Relaxed structures from a DFT study of 1,2,4-triazole adsorbed on bare Mo(110)

They can include metastable forms and reference structures, such as a clean host or a free molecule. Learned potentials proposed many of the starting structures, and made any amorphous part.

A slab (C2H3Mo64N3), relaxed in r2SCAN+rVV10 with the first 32 atoms held:
72
Lattice="10.8912 0 0 -3.6304 10.2683 0 0 0 28" pbc="T T F"
Mo 0.908 1.284 5
Mo 3.63 1.284 5
Mo 6.353 1.284 5
Mo 9.076 1.284 5
Mo 0 3.851 5
Mo 2.723 3.851 5
Mo 5.446 3.851 5
Mo 8.168 3.851 5
Mo -0.908 6.418 5
Mo 1.815 6.418 5
Mo 4.538 6.418 5
Mo 7.261 6.418 5
Mo -1.815 8.985 5
Mo 0.908 8.985 5
Mo 3.63 8.985 5
Mo 6.353 8.985 5
Mo 0 0 7.223
Mo 2.723 0 7.223
Mo 5.446 0 7.223
Mo 8.168 0 7.223
Mo -0.908 2.567 7.223
Mo 1.815 2.567 7.223
Mo 4.538 2.567 7.223
Mo 7.261 2.567 7.223
Mo -1.815 5.134 7.223
Mo 0.908 5.134 7.223
Mo 3.63 5.134 7.223
Mo 6.353 5.134 7.223
Mo -2.723 7.701 7.223
Mo 0 7.701 7.223
Mo 2.723 7.701 7.223
Mo 5.446 7.701 7.223
Mo 5.428 3.817 9.42
Mo -0.914 6.414 9.45
Mo 1.812 6.418 9.444
Mo 4.529 6.406 9.438
Mo 7.237 6.397 9.447
Mo -1.808 9.026 9.418
Mo 0.923 8.981 9.448
Mo 3.639 8.979 9.446
Mo 0.892 1.298 9.46
Mo 3.63 1.287 9.463
Mo 6.355 1.286 9.454
Mo 9.09 1.281 9.471
Mo 2.715 3.847 9.458
Mo -0.012 3.853 9.454
Mo 8.16 3.852 9.475
Mo 6.363 8.983 9.489
Mo 2.743 0.053 11.534
Mo 5.466 0.013 11.586
Mo 8.165 0.012 11.584
Mo 1.794 2.572 11.597
Mo 4.553 2.584 11.576
Mo 7.256 2.598 11.594
Mo 9.985 2.557 11.602
Mo 3.621 5.13 11.576
Mo 6.308 5.137 11.62
Mo 0.874 5.158 11.584
Mo 0.033 7.719 11.583
Mo 2.738 7.694 11.589
Mo -2.627 7.773 11.569
Mo -1.764 5.158 11.696
Mo 5.349 7.736 11.69
Mo 7.243 10.238 11.73
N 8.217 6.376 13.287
N 7.529 8.559 13.437
C 6.788 6.28 13.514
C -2.228 7.695 13.616
N 6.339 7.706 13.63
H 6.524 5.727 14.422
H -1.451 7.88 14.353
H 5.885 7.926 14.515

A slab (C2H3Mo64N3), relaxed in rev-vdW-DF2 with the first 32 atoms held:
72
Lattice="10.9054 0 0 -3.6351 10.2817 0 0 0 28.0364" pbc="T T F"
Mo 0.909 1.286 5.007
Mo 3.635 1.286 5.007
Mo 6.361 1.286 5.007
Mo 9.088 1.286 5.007
Mo 0 3.856 5.007
Mo 2.727 3.856 5.007
Mo 5.453 3.856 5.007
Mo 8.179 3.856 5.007
Mo -0.909 6.426 5.007
Mo 1.817 6.426 5.007
Mo 4.544 6.426 5.007
Mo 7.27 6.426 5.007
Mo -1.817 8.997 5.007
Mo 0.909 8.997 5.007
Mo 3.635 8.997 5.007
Mo 6.361 8.997 5.007
Mo 0 0 7.232
Mo 2.727 0 7.232
Mo 5.453 0 7.232
Mo 8.179 0 7.232
Mo -0.909 2.57 7.232
Mo 1.817 2.57 7.232
Mo 4.544 2.57 7.232
Mo 7.27 2.57 7.232
Mo -1.817 5.141 7.232
Mo 0.909 5.141 7.232
Mo 3.635 5.141 7.232
Mo 6.361 5.141 7.232
Mo -2.727 7.711 7.232
Mo 0 7.711 7.232
Mo 2.727 7.711 7.232
Mo 5.453 7.711 7.232
Mo -0.008 3.838 9.438
Mo 3.644 9.008 9.444
Mo 0.907 1.286 9.463
Mo 3.631 1.289 9.455
Mo 6.354 1.291 9.471
Mo 9.085 1.284 9.472
Mo 2.716 3.86 9.466
Mo 5.449 3.857 9.455
Mo 8.176 3.858 9.47
Mo -0.898 6.422 9.48
Mo 1.803 6.435 9.475
Mo 4.531 6.435 9.469
Mo 7.268 6.426 9.454
Mo -1.803 8.985 9.463
Mo 0.925 8.994 9.475
Mo 6.364 8.998 9.463
Mo 0.002 0.009 11.601
Mo 2.724 0.002 11.59
Mo 5.451 0.039 11.584
Mo 8.188 0.016 11.589
Mo 1.806 2.576 11.598
Mo 4.521 2.584 11.603
Mo 7.264 2.57 11.603
Mo 9.992 2.566 11.6
Mo 3.655 5.128 11.615
Mo 6.343 5.145 11.6
Mo 9.057 5.128 11.576
Mo 5.485 7.718 11.588
Mo 8.164 7.698 11.595
Mo 0.893 5.1 11.653
Mo -0.057 7.743 11.73
Mo 2.781 7.755 11.7
C 2.478 6.116 13.482
N 1.024 5.856 13.698
N 0.387 7.172 13.771
N 2.701 7.489 13.806
C 1.456 8.059 13.822
H 3.137 5.417 14.032
H 1.307 9.061 14.224
H 0.801 5.317 14.544

A slab (C2H3Mo64N3), relaxed in vdW-DF2 with the first 32 atoms held:
72
Lattice="11.1831 0 0 -3.7277 10.5435 0 0 0 28.7504" pbc="T T F"
Mo 0.932 1.318 5.134
Mo 3.727 1.318 5.134
Mo 6.523 1.318 5.134
Mo 9.319 1.318 5.134
Mo 0 3.954 5.134
Mo 2.796 3.954 5.134
Mo 5.592 3.954 5.134
Mo 8.387 3.954 5.134
Mo -0.932 6.59 5.134
Mo 1.864 6.59 5.134
Mo 4.66 6.59 5.134
Mo 7.456 6.59 5.134
Mo -1.864 9.226 5.134
Mo 0.932 9.226 5.134
Mo 3.727 9.226 5.134
Mo 6.523 9.226 5.134
Mo 0 0 7.417
Mo 2.796 0 7.417
Mo 5.592 0 7.417
Mo 8.387 0 7.417
Mo -0.932 2.636 7.417
Mo 1.864 2.636 7.417
Mo 4.66 2.636 7.417
Mo 7.456 2.636 7.417
Mo -1.864 5.272 7.417
Mo 0.932 5.272 7.417
Mo 3.727 5.272 7.417
Mo 6.523 5.272 7.417
Mo -2.796 7.907 7.417
Mo 0 7.907 7.417
Mo 2.796 7.907 7.417
Mo 5.592 7.907 7.417
Mo 0.931 1.318 9.705
Mo 3.723 1.322 9.698
Mo 6.517 1.324 9.714
Mo 9.316 1.317 9.714
Mo -0.009 3.934 9.677
Mo 2.786 3.959 9.709
Mo 5.584 3.958 9.7
Mo 8.383 3.956 9.714
Mo -0.919 6.587 9.727
Mo 1.853 6.6 9.735
Mo 4.645 6.598 9.712
Mo 7.453 6.591 9.695
Mo -1.845 9.214 9.705
Mo 0.952 9.215 9.731
Mo 3.74 9.235 9.689
Mo 6.528 9.227 9.705
Mo 0.006 0.005 11.894
Mo 2.806 -0.001 11.891
Mo 5.602 0.042 11.867
Mo 8.401 0.029 11.889
Mo 1.853 2.639 11.891
Mo 7.452 2.636 11.899
Mo 10.243 2.625 11.893
Mo 4.631 2.663 11.896
Mo 0.906 5.208 11.941
Mo 9.286 5.247 11.868
Mo 3.746 5.27 11.932
Mo 6.498 5.286 11.894
Mo 5.621 7.923 11.882
Mo 8.386 7.891 11.893
Mo -0.096 7.948 12.029
Mo 2.905 7.965 12.016
C 2.574 6.258 13.894
N 1.091 5.971 14.039
N 0.427 7.316 14.178
N 2.738 7.659 14.213
C 1.489 8.171 14.319
H 3.187 5.603 14.518
H 1.318 9.192 14.626
H 0.853 5.417 14.864
